Relaxed structures from a DFT study of Ta(NtBu)(NEt2)3 adsorbed on fluorinated wurtzite ZnO(10-10), with 11.9 F per nm²

They can include metastable forms and reference structures, such as a clean host or a free molecule. Learned potentials proposed many of the starting structures, and made any amorphous part.

A slab (C16F48H39N4O72TaZn96), relaxed in r2SCAN+rVV10 with the first 108 atoms held:
276
Lattice="13.9097 0 0 -5.8234 14.46 0 0 0 37" pbc="T T F"
F 13.657 0.016 5
F 5.731 2.426 5
F 11.716 4.836 5
F 3.79 7.246 5
F 9.775 9.656 5
F 1.849 12.066 5
F 2.727 1.533 5.566
F 8.711 3.943 5.566
F 0.785 6.353 5.566
F 6.77 8.763 5.566
F -1.156 11.173 5.566
F 4.829 13.583 5.566
Zn 1.245 0.408 6.164
Zn 7.229 2.818 6.164
Zn -0.696 5.228 6.164
Zn 5.288 7.638 6.164
Zn -2.637 10.048 6.164
Zn 3.347 12.458 6.164
Zn 4.421 1.987 6.353
Zn 10.405 4.397 6.353
Zn 2.48 6.807 6.353
Zn 8.464 9.217 6.353
Zn 0.539 11.627 6.353
Zn 6.523 14.037 6.353
O 8.132 1.248 6.753
O 0.207 3.658 6.753
O 6.191 6.068 6.753
O -1.734 8.478 6.753
O 4.25 10.888 6.753
O -3.675 13.298 6.753
F 5.126 0.111 6.923
F 11.11 2.521 6.923
F 3.185 4.931 6.923
F 9.169 7.341 6.923
F 1.244 9.751 6.923
F 7.228 12.161 6.923
Zn 7.046 0.009 7.645
O 13.606 0.582 7.563
Zn -0.88 2.418 7.645
O 5.681 2.992 7.563
Zn 5.105 4.829 7.645
O 11.665 5.402 7.563
Zn -2.821 7.239 7.645
O 3.74 7.812 7.563
Zn 3.163 9.649 7.645
O 9.724 10.222 7.563
Zn -4.762 12.059 7.645
O 1.798 12.632 7.563
Zn 9.713 1.339 7.679
Zn 1.788 3.749 7.679
Zn 7.772 6.159 7.679
Zn -0.153 8.569 7.679
Zn 5.831 10.979 7.679
Zn -2.094 13.389 7.679
F 2.922 2.118 7.988
F 8.906 4.528 7.988
F 0.981 6.938 7.988
F 6.965 9.348 7.988
F -0.961 11.758 7.988
F 5.024 14.168 7.988
Zn 13.888 0.024 9.412
Zn 5.962 2.434 9.412
Zn 11.947 4.844 9.412
Zn 4.021 7.254 9.412
Zn 10.005 9.664 9.412
Zn 2.08 12.074 9.412
O 6.696 0.603 9.505
O 12.681 3.013 9.505
O 4.755 5.423 9.505
O 10.739 7.833 9.505
O 2.814 10.243 9.505
O 8.798 12.653 9.505
O 9.691 1.833 9.573
O 1.766 4.242 9.573
O 7.75 6.652 9.573
O -0.175 9.062 9.573
O 5.809 11.473 9.573
O -2.116 13.883 9.573
Zn 3 1.22 9.766
Zn 8.985 3.63 9.766
Zn 1.059 6.04 9.766
Zn 7.043 8.45 9.766
Zn -0.882 10.86 9.766
Zn 5.102 13.27 9.766
Zn 8.406 0.615 10.447
Zn 11.454 1.827 10.44
Zn 0.481 3.025 10.447
Zn 3.529 4.237 10.44
Zn 6.465 5.435 10.447
Zn 9.513 6.647 10.44
Zn -1.46 7.845 10.447
Zn 1.588 9.057 10.44
Zn 4.524 10.255 10.447
Zn 7.572 11.467 10.44
Zn -3.401 12.665 10.447
Zn -0.353 13.877 10.44
O 12.227 0.025 10.519
O 1.209 1.193 10.48
O 4.302 2.435 10.519
O 7.193 3.603 10.48
O 10.286 4.845 10.519
O -0.732 6.013 10.48
O 2.361 7.255 10.519
O 5.252 8.423 10.48
O 8.345 9.665 10.519
O -2.673 10.833 10.48
O 0.42 12.075 10.519
O 3.311 13.243 10.48
Zn 1.437 0.608 12.348
O 11.266 2.405 12.318
Zn 7.442 3.001 12.346
O 0.261 3.587 12.344
O 3.334 4.811 12.322
Zn -0.484 5.405 12.342
O 6.201 5.988 12.326
O 9.271 7.246 12.288
Zn 5.461 7.814 12.335
O -1.725 8.428 12.335
O 1.362 9.681 12.295
O 4.255 10.813 12.312
O 7.329 12.041 12.286
Zn 3.541 12.651 12.346
O 8.164 1.164 12.359
Zn 4.567 1.822 12.364
Zn 10.525 4.214 12.37
Zn 2.596 6.629 12.372
Zn 8.576 9.075 12.37
Zn -2.439 10.27 12.353
Zn 0.619 11.504 12.399
O -3.63 13.226 12.378
Zn 6.672 13.892 12.363
O -0.553 14.439 12.359
Zn 7.998 6.013 13.045
Zn 0.082 8.436 13.02
Zn 6.048 10.822 13.042
Zn 9.969 1.176 13.062
Zn 2.04 3.601 13.1
O 2.78 1.795 13.193
O 8.743 4.224 13.214
O 0.804 6.643 13.194
O 6.788 9.021 13.186
Zn -1.861 13.278 13.192
O 4.885 13.843 13.181
O -0.244 0.643 13.308
O 5.767 2.997 13.34
O -2.171 5.402 13.304
Zn 10.959 7.196 13.327
O 3.781 7.838 13.324
O -4.124 10.275 13.347
O -1.166 11.448 13.317
O 1.864 12.664 13.323
Zn -0.989 2.459 13.443
Zn 5.002 4.817 13.415
Zn 3.028 9.666 13.387
Zn 8.983 12.082 13.398
Zn 6.933 0.015 13.487
F 9.85 2.082 14.841
F 1.856 4.559 14.858
F 7.672 6.701 14.867
F 0.093 9.199 14.851
F 5.595 11.395 14.878
Zn 2.83 1.296 15.078
Zn 8.775 3.774 15.114
Zn 0.791 6.279 15.113
O 10.515 7.642 15.137
Zn 6.781 8.486 15.052
Zn -3.81 9.521 15.095
O 8.275 12.6 15.094
Zn 5.078 13.33 15.052
F -1.934 14.061 15.081
Zn 0.125 0.003 15.185
Zn 6.132 2.414 15.203
Zn -1.848 5.009 15.221
O 4.713 5.429 15.245
Zn 4.141 7.274 15.179
O 2.821 10.224 15.236
Zn -0.988 10.897 15.179
Zn 2.294 12.081 15.175
O 12.628 3.151 15.259
O 6.707 0.586 15.364
F 0.352 12.184 15.744
F 4.164 2.587 15.778
F 8.235 9.569 15.836
F 12.083 0.231 15.858
O 1.166 1.383 15.865
F 10.171 4.875 16.006
O -0.814 6.361 16.02
F 2.252 7.323 15.952
O 3.483 13.284 15.965
O 7.202 3.69 16.065
O 5.269 8.457 16.092
O -2.303 10.005 16.2
Zn 3.476 4.439 16.436
Zn 8.414 0.402 16.515
Zn 11.419 2.08 16.451
Zn 0.308 2.933 16.537
Zn 9.477 6.795 16.523
Zn -1.64 8.027 16.503
Zn 1.683 9.255 16.513
Zn 4.505 10.162 16.508
Zn 7.698 11.475 16.477
Zn 6.313 5.296 16.578
Zn -0.285 14.041 16.765
H -3.433 13.589 17.152
F 9.757 1.594 17.291
F 1.829 3.928 17.29
F 7.829 6.326 17.346
F 6.055 11.117 17.348
F 0.038 8.922 17.391
H 3.105 1.543 17.532
F 9.283 11.342 17.587
F -1.291 12.284 17.692
F 12.802 2.428 17.789
F 4.834 4.813 17.788
F 10.759 7.63 17.77
F 3.065 9.78 17.792
F 1.426 13.942 17.759
H 5.467 2.197 17.944
Zn -2.763 10.784 17.86
H 1.2 0.058 18.071
C -3.607 14.122 18.087
C 3.199 0.793 18.323
N 4.601 0.331 18.436
C 5.473 1.496 18.792
H 0.778 11.359 18.849
H 6.484 1.109 18.886
H -3.612 13.389 18.909
H 2.916 1.3 19.248
H 9.284 9.432 19.212
H 2.132 12.392 19.197
H -0.609 9.991 19.705
C 1.344 11.807 19.674
N -2.437 11.039 19.768
Ta -1.356 13.008 19.759
H 4.199 2.857 19.935
H -2 8.961 19.908
H 2.465 10.001 19.899
C 5.119 2.283 20.041
H -4.357 11.816 20.084
H 5.919 3.002 20.229
C -1.562 9.912 20.231
C 9.392 9.688 20.269
N 0.441 12.71 20.422
C 1.951 10.712 20.542
C -3.754 10.989 20.462
H 7.886 0.452 20.55
H 8.388 9.794 20.683
H 9.87 8.845 20.768
H 5.035 1.622 20.904
H 3.111 13.532 20.875
H 1.399 0.671 21.035
H 1.194 10.184 21.122
H 2.684 11.12 21.239
N -2.112 13.761 21.184
C 2.299 14.137 21.281
H 2.678 1.852 21.376
H -3.597 11.172 21.524
C 1.064 13.306 21.607
C -1.34 9.88 21.735
C 2.092 1.036 21.796
H -0.617 9.1 21.978
H -0.951 10.835 22.097
H 0.314 13.931 22.082
H 8.487 0.159 22.189
H -2.257 9.652 22.279
H 1.327 12.514 22.319
H -4.504 12.972 22.335
C -2.827 14.359 22.288
H 1.505 1.433 22.627
H 4.66 1.187 22.878
C -3.702 13.312 22.989
C 3.995 0.444 23.319
H -3.102 12.452 23.292
H -1.223 14.093 23.729
H -4.153 13.748 23.883
H 3.457 0.919 24.143

A slab (C16F48H39N4O72TaZn96), relaxed in r2SCAN+rVV10 with the first 108 atoms held:
276
Lattice="13.9097 0 0 -5.8234 14.46 0 0 0 37" pbc="T T F"
F 13.657 0.016 5
F 5.731 2.426 5
F 11.716 4.836 5
F 3.79 7.246 5
F 9.775 9.656 5
F 1.849 12.066 5
F 2.727 1.533 5.566
F 8.711 3.943 5.566
F 0.785 6.353 5.566
F 6.77 8.763 5.566
F -1.156 11.173 5.566
F 4.829 13.583 5.566
Zn 1.245 0.408 6.164
Zn 7.229 2.818 6.164
Zn -0.696 5.228 6.164
Zn 5.288 7.638 6.164
Zn -2.637 10.048 6.164
Zn 3.347 12.458 6.164
Zn 4.421 1.987 6.353
Zn 10.405 4.397 6.353
Zn 2.48 6.807 6.353
Zn 8.464 9.217 6.353
Zn 0.539 11.627 6.353
Zn 6.523 14.037 6.353
O 8.132 1.248 6.753
O 0.207 3.658 6.753
O 6.191 6.068 6.753
O -1.734 8.478 6.753
O 4.25 10.888 6.753
O -3.675 13.298 6.753
F 5.126 0.111 6.923
F 11.11 2.521 6.923
F 3.185 4.931 6.923
F 9.169 7.341 6.923
F 1.244 9.751 6.923
F 7.228 12.161 6.923
Zn 7.046 0.009 7.645
O 13.606 0.582 7.563
Zn -0.88 2.418 7.645
O 5.681 2.992 7.563
Zn 5.105 4.829 7.645
O 11.665 5.402 7.563
Zn -2.821 7.239 7.645
O 3.74 7.812 7.563
Zn 3.163 9.649 7.645
O 9.724 10.222 7.563
Zn -4.762 12.059 7.645
O 1.798 12.632 7.563
Zn 9.713 1.339 7.679
Zn 1.788 3.749 7.679
Zn 7.772 6.159 7.679
Zn -0.153 8.569 7.679
Zn 5.831 10.979 7.679
Zn -2.094 13.389 7.679
F 2.922 2.118 7.988
F 8.906 4.528 7.988
F 0.981 6.938 7.988
F 6.965 9.348 7.988
F -0.961 11.758 7.988
F 5.024 14.168 7.988
Zn 13.888 0.024 9.412
Zn 5.962 2.434 9.412
Zn 11.947 4.844 9.412
Zn 4.021 7.254 9.412
Zn 10.005 9.664 9.412
Zn 2.08 12.074 9.412
O 6.696 0.603 9.505
O 12.681 3.013 9.505
O 4.755 5.423 9.505
O 10.739 7.833 9.505
O 2.814 10.243 9.505
O 8.798 12.653 9.505
O 9.691 1.833 9.573
O 1.766 4.242 9.573
O 7.75 6.652 9.573
O -0.175 9.062 9.573
O 5.809 11.473 9.573
O -2.116 13.883 9.573
Zn 3 1.22 9.766
Zn 8.985 3.63 9.766
Zn 1.059 6.04 9.766
Zn 7.043 8.45 9.766
Zn -0.882 10.86 9.766
Zn 5.102 13.27 9.766
Zn 8.406 0.615 10.447
Zn 11.454 1.827 10.44
Zn 0.481 3.025 10.447
Zn 3.529 4.237 10.44
Zn 6.465 5.435 10.447
Zn 9.513 6.647 10.44
Zn -1.46 7.845 10.447
Zn 1.588 9.057 10.44
Zn 4.524 10.255 10.447
Zn 7.572 11.467 10.44
Zn -3.401 12.665 10.447
Zn -0.353 13.877 10.44
O 12.227 0.025 10.519
O 1.209 1.193 10.48
O 4.302 2.435 10.519
O 7.193 3.603 10.48
O 10.286 4.845 10.519
O -0.732 6.013 10.48
O 2.361 7.255 10.519
O 5.252 8.423 10.48
O 8.345 9.665 10.519
O -2.673 10.833 10.48
O 0.42 12.075 10.519
O 3.311 13.243 10.48
O 5.241 0.03 12.287
Zn 1.439 0.6 12.341
O 8.149 1.204 12.332
O 11.236 2.44 12.299
O 0.218 3.578 12.313
O 3.282 4.82 12.297
Zn -0.491 5.412 12.342
O 9.315 7.221 12.32
O -1.694 8.412 12.34
O 1.404 9.639 12.315
Zn -2.449 10.237 12.347
O 4.286 10.819 12.34
O 7.384 12.054 12.312
Zn 3.547 12.643 12.347
O -3.657 13.225 12.329
Zn 4.54 1.858 12.383
Zn 7.425 3.037 12.354
Zn 10.491 4.255 12.396
O 6.213 5.999 12.367
Zn 2.604 6.667 12.384
Zn 5.464 7.845 12.354
Zn 8.576 9.05 12.372
Zn 0.654 11.448 12.373
Zn 6.643 13.87 12.373
Zn 9.952 1.193 13.029
Zn -1.855 13.249 13.03
Zn 1.999 3.617 13.086
Zn 7.995 6.051 13.123
Zn 0.102 8.423 13.057
Zn 6.068 10.868 13.078
O 2.751 1.816 13.21
O 0.813 6.623 13.221
O 6.786 9.059 13.201
O -1.136 11.45 13.207
O 4.854 13.863 13.197
O -0.239 0.596 13.33
O 8.702 4.234 13.318
O -2.171 5.414 13.33
O 3.797 7.855 13.346
O 9.785 10.221 13.341
O 1.859 12.641 13.305
Zn 1.098 14.447 13.35
Zn 12.907 2.416 13.382
O 5.755 3.048 13.374
Zn 4.935 4.85 13.414
Zn -2.914 7.237 13.401
Zn 3.054 9.678 13.445
Zn 9.044 12.053 13.411
F 9.932 1.979 14.84
F -0.001 9.331 14.834
F -2.108 13.979 14.846
F 1.465 4.253 14.877
F 8.003 7.027 14.882
F 5.927 11.787 14.852
Zn 2.774 1.271 15.078
O 4.303 5.341 15.149
Zn 0.889 6.164 15.121
Zn 6.801 8.6 15.098
Zn -1.131 10.99 15.103
Zn 4.844 13.499 15.127
Zn 0.124 0.017 15.183
O 6.508 0.471 15.155
Zn 6.083 2.348 15.157
O 12.705 2.954 15.237
Zn 8.817 3.641 15.163
Zn -1.708 4.807 15.16
Zn 4.16 7.206 15.228
Zn -3.789 9.617 15.199
Zn 2.203 12.211 15.214
O 8.758 12.624 15.25
O 10.747 7.788 15.259
O 2.759 10.351 15.261
F 10.288 4.768 15.838
F 12.143 0.078 15.94
F 4.213 2.368 15.884
F 2.183 7.452 15.859
F 8.192 9.77 15.899
O 5.202 8.552 15.997
F 0.287 12.09 15.952
O 3.224 13.57 15.995
O 1.251 1.2 16.102
O -0.689 6.076 16.086
O -2.69 10.864 16.069
O 7.553 2.843 16.312
Zn 9.556 6.647 16.375
Zn 1.489 9.309 16.43
Zn 11.551 2.009 16.527
Zn 0.449 2.884 16.519
Zn 7.496 11.657 16.456
Zn -0.392 13.998 16.475
Zn 8.209 0.77 16.551
Zn 3.694 4.268 16.553
Zn -1.616 7.639 16.641
Zn 4.309 10.124 16.582
Zn -3.58 12.464 16.604
F 8.074 5.617 17.02
F 2.011 3.845 17.305
F -0.176 8.799 17.282
F 5.82 11.171 17.277
F -2.054 13.511 17.296
F 9.922 1.548 17.353
F 6.746 0.183 17.766
F -0.994 2.562 17.81
Zn 7.216 3.945 17.838
F 5.15 4.121 17.835
F 10.785 7.15 17.8
F 2.832 9.698 17.8
F 8.834 12.086 17.805
H 4.386 7.186 17.995
H 9.564 4.378 18.425
H 2.012 5.811 18.475
H 5.976 6.63 18.477
H 3.587 1.526 18.628
H 2.309 7.563 18.604
H 5.311 1.782 18.841
H 5.821 9.053 18.782
C 5.045 7.048 18.864
C 2.076 6.657 19.163
H 9.45 2.848 19.328
C 4.379 1.617 19.385
C 9.564 3.929 19.424
H 8.511 6.476 19.367
H 1.559 1.916 19.478
C 5.318 8.403 19.501
H -1.088 13.965 19.468
H 1.513 3.672 19.598
H 1.089 6.797 19.609
N 7.122 4.201 19.728
N 4.45 6.071 19.777
H 4.4 8.903 19.811
H 10.549 4.129 19.851
C 4.498 0.311 20.159
C 1.603 2.754 20.176
N 4.127 2.8 20.218
Ta 5.298 4.386 20.321
C 8.458 4.52 20.303
C 3.104 6.407 20.256
C 8.605 6.044 20.364
H 5.975 8.297 20.368
H 3.568 0.042 20.663
H 0.739 2.672 20.838
H 9.58 6.33 20.766
H 5.296 0.368 20.9
H 2.764 5.587 20.898
H 3.16 7.291 20.905
C 2.885 2.741 20.996
H 7.825 6.472 20.999
H 2.9 1.841 21.625
H 8.534 2.836 21.663
H 2.884 3.584 21.696
C 8.616 3.924 21.701
H 5.047 6.787 22.016
H 9.598 4.178 22.104
H 6.432 2.179 22.217
N 5.374 4.743 22.277
H 7.856 4.314 22.376
H 4.734 1.907 22.599
C 5.194 6.094 22.841
C 5.663 2.321 22.979
H 7.296 6.537 23.178
C 5.529 3.778 23.372
H 4.271 6.1 23.441
C 6.344 6.605 23.706
H 5.958 1.743 23.857
H 6.166 7.655 23.945
H 6.417 4.055 23.952
H 4.676 3.896 24.058
H 6.436 6.068 24.649

A slab (C16F48H39N4O72TaZn96), relaxed in r2SCAN+rVV10 with the first 108 atoms held:
276
Lattice="13.9097 0 0 -5.8234 14.46 0 0 0 37" pbc="T T F"
F 13.657 0.016 5
F 5.731 2.426 5
F 11.716 4.836 5
F 3.79 7.246 5
F 9.775 9.656 5
F 1.849 12.066 5
F 2.727 1.533 5.566
F 8.711 3.943 5.566
F 0.785 6.353 5.566
F 6.77 8.763 5.566
F -1.156 11.173 5.566
F 4.829 13.583 5.566
Zn 1.245 0.408 6.164
Zn 7.229 2.818 6.164
Zn -0.696 5.228 6.164
Zn 5.288 7.638 6.164
Zn -2.637 10.048 6.164
Zn 3.347 12.458 6.164
Zn 4.421 1.987 6.353
Zn 10.405 4.397 6.353
Zn 2.48 6.807 6.353
Zn 8.464 9.217 6.353
Zn 0.539 11.627 6.353
Zn 6.523 14.037 6.353
O 8.132 1.248 6.753
O 0.207 3.658 6.753
O 6.191 6.068 6.753
O -1.734 8.478 6.753
O 4.25 10.888 6.753
O -3.675 13.298 6.753
F 5.126 0.111 6.923
F 11.11 2.521 6.923
F 3.185 4.931 6.923
F 9.169 7.341 6.923
F 1.244 9.751 6.923
F 7.228 12.161 6.923
Zn 7.046 0.009 7.645
O 13.606 0.582 7.563
Zn -0.88 2.418 7.645
O 5.681 2.992 7.563
Zn 5.105 4.829 7.645
O 11.665 5.402 7.563
Zn -2.821 7.239 7.645
O 3.74 7.812 7.563
Zn 3.163 9.649 7.645
O 9.724 10.222 7.563
Zn -4.762 12.059 7.645
O 1.798 12.632 7.563
Zn 9.713 1.339 7.679
Zn 1.788 3.749 7.679
Zn 7.772 6.159 7.679
Zn -0.153 8.569 7.679
Zn 5.831 10.979 7.679
Zn -2.094 13.389 7.679
F 2.922 2.118 7.988
F 8.906 4.528 7.988
F 0.981 6.938 7.988
F 6.965 9.348 7.988
F -0.961 11.758 7.988
F 5.024 14.168 7.988
Zn 13.888 0.024 9.412
Zn 5.962 2.434 9.412
Zn 11.947 4.844 9.412
Zn 4.021 7.254 9.412
Zn 10.005 9.664 9.412
Zn 2.08 12.074 9.412
O 6.696 0.603 9.505
O 12.681 3.013 9.505
O 4.755 5.423 9.505
O 10.739 7.833 9.505
O 2.814 10.243 9.505
O 8.798 12.653 9.505
O 9.691 1.833 9.573
O 1.766 4.242 9.573
O 7.75 6.652 9.573
O -0.175 9.062 9.573
O 5.809 11.473 9.573
O -2.116 13.883 9.573
Zn 3 1.22 9.766
Zn 8.985 3.63 9.766
Zn 1.059 6.04 9.766
Zn 7.043 8.45 9.766
Zn -0.882 10.86 9.766
Zn 5.102 13.27 9.766
Zn 8.406 0.615 10.447
Zn 11.454 1.827 10.44
Zn 0.481 3.025 10.447
Zn 3.529 4.237 10.44
Zn 6.465 5.435 10.447
Zn 9.513 6.647 10.44
Zn -1.46 7.845 10.447
Zn 1.588 9.057 10.44
Zn 4.524 10.255 10.447
Zn 7.572 11.467 10.44
Zn -3.401 12.665 10.447
Zn -0.353 13.877 10.44
O 12.227 0.025 10.519
O 1.209 1.193 10.48
O 4.302 2.435 10.519
O 7.193 3.603 10.48
O 10.286 4.845 10.519
O -0.732 6.013 10.48
O 2.361 7.255 10.519
O 5.252 8.423 10.48
O 8.345 9.665 10.519
O -2.673 10.833 10.48
O 0.42 12.075 10.519
O 3.311 13.243 10.48
O 5.248 0.029 12.3
O 8.153 1.167 12.314
O 11.204 2.408 12.293
Zn 7.445 2.999 12.336
O 3.33 4.812 12.319
O 6.239 6.01 12.334
O 9.326 7.229 12.316
Zn 5.477 7.833 12.347
O -1.705 8.412 12.339
O 1.402 9.649 12.309
Zn -2.439 10.24 12.348
O 4.271 10.813 12.326
O 7.334 12.075 12.287
Zn 3.55 12.649 12.341
O -3.663 13.251 12.34
Zn 1.443 0.629 12.362
Zn 4.498 1.843 12.404
O 0.229 3.591 12.368
Zn 10.535 4.256 12.385
Zn -0.528 5.434 12.352
Zn 2.592 6.642 12.37
Zn 8.573 9.036 12.372
Zn 0.659 11.464 12.373
Zn 6.642 13.906 12.382
Zn 6.068 10.839 13.048
Zn -1.86 13.25 13.047
Zn 9.93 1.206 13.099
Zn 2.01 3.642 13.122
Zn 8.032 6.006 13.059
Zn 0.08 8.467 13.061
O 8.745 4.208 13.226
O 0.796 6.657 13.185
O 6.788 9.037 13.219
O -1.13 11.458 13.195
O 4.859 13.864 13.22
O 2.711 1.828 13.343
O 5.761 3.003 13.316
O -2.192 5.457 13.347
O 3.797 7.819 13.335
O 9.783 10.222 13.305
Zn 9.017 12.025 13.348
O 1.869 12.642 13.326
Zn 6.929 -0.001 13.37
O -0.23 0.634 13.379
Zn 12.859 2.436 13.409
Zn 5.025 4.825 13.374
Zn 3.058 9.654 13.414
Zn 10.972 7.278 13.45
F 7.92 6.894 14.844
F -0.044 9.379 14.84
F 9.398 1.832 14.899
F 2.037 4.67 14.867
F 5.737 11.524 14.867
F -1.863 14.05 14.854
Zn 6.259 2.381 15.134
O 12.172 2.945 15.113
Zn 8.832 3.751 15.128
Zn 0.798 6.226 15.079
Zn 6.79 8.556 15.109
Zn -1.133 11.082 15.124
O 8.543 12.469 15.148
Zn 4.879 13.319 15.089
O 6.749 0.53 15.224
Zn 2.805 1.248 15.208
Zn -1.835 4.807 15.229
O 4.782 5.391 15.231
Zn 4.127 7.215 15.186
Zn -3.788 9.795 15.217
Zn 2.236 12.083 15.185
Zn -5.739 14.354 15.15
O 10.675 7.933 15.275
O 2.775 10.226 15.254
F 4.362 2.333 15.806
F 10.107 5.035 15.896
F 2.2 7.382 15.877
F 0.342 12.118 15.941
F 6.307 14.427 15.901
O -0.78 6.136 16.01
F 8.219 9.628 15.97
O -2.765 11.17 15.966
O 7.24 3.668 16.075
O 5.232 8.439 16.08
O 3.352 13.269 16.11
O 1.56 0.34 16.316
Zn 3.589 4.204 16.268
Zn 11.597 1.873 16.537
Zn 9.406 6.888 16.458
Zn 1.501 9.262 16.452
Zn 7.533 11.533 16.503
Zn -3.601 12.814 16.543
Zn -0.246 14.056 16.497
Zn 8.395 0.494 16.552
Zn 6.304 5.23 16.609
Zn -1.691 7.701 16.593
Zn 4.353 10.056 16.598
F 2.133 3.01 16.766
F 7.722 6.389 17.292
F -0.197 8.793 17.26
F 5.879 11.073 17.332
F 9.941 1.479 17.361
F -1.848 13.565 17.372
H 1.17 5.201 17.579
F 13.158 1.862 17.7
F 6.906 0.211 17.802
Zn 1.147 1.586 17.788
F 4.749 4.708 17.76
F 10.763 7.241 17.816
F 2.852 9.643 17.8
F 8.891 12.126 17.763
H -1.031 4.583 18.034
H 3.808 1.201 18.207
C 1.468 5.227 18.639
H 2.455 7.154 18.612
H 2.455 4.738 18.677
H 0.72 7.252 18.901
H 8.164 14.131 18.891
H 3.771 2.764 19.002
C -0.866 4.782 19.104
C 1.615 6.667 19.113
C 3.6 1.692 19.163
H -1 5.863 19.23
N 0.516 4.42 19.406
H -3.348 13.873 19.402
N 2.149 1.496 19.508
H 11.015 4.35 19.614
H 12.112 2.969 19.816
H 5.588 1.427 19.897
C 12.016 4.05 19.932
C -5.404 14.211 19.927
C 1.887 0.112 20.008
H 3.756 5.04 19.997
C 4.574 1.163 20.2
H 1.798 6.696 20.189
H 4.534 0.076 20.263
H -0.189 0.494 20.442
H 8.335 13.231 20.374
Ta 1.481 3.194 20.629
H 6.014 5.345 20.704
H 5.642 3.628 20.86
H 2.24 0.026 21.039
H 12.129 4.29 20.989
C 3.939 4.958 21.068
H 4.378 1.589 21.187
C 5.413 4.618 21.253
H 3.742 5.952 21.486
N 2.998 3.981 21.643
H 12.125 0.876 21.774
N 0.366 2.544 21.836
H 11.543 2.493 22.187
H 5.721 4.656 22.298
C 12.107 1.637 22.555
H 0.393 0.026 22.813
C -0.384 2.048 22.966
C 3.204 3.771 23.081
H 4.214 3.38 23.252
H 11.579 1.224 23.418
H 2.514 2.992 23.402
C 0.344 0.83 23.549
H -0.951 4.042 23.599
H 2.001 5.445 23.731
H 3.736 5.788 23.722
H 1.363 1.091 23.842
C 2.989 5.021 23.925
C -0.472 3.157 24.022
H -0.182 0.456 24.43
H 0.521 3.439 24.373
H -1.059 2.82 24.879
H 3.054 4.771 24.985
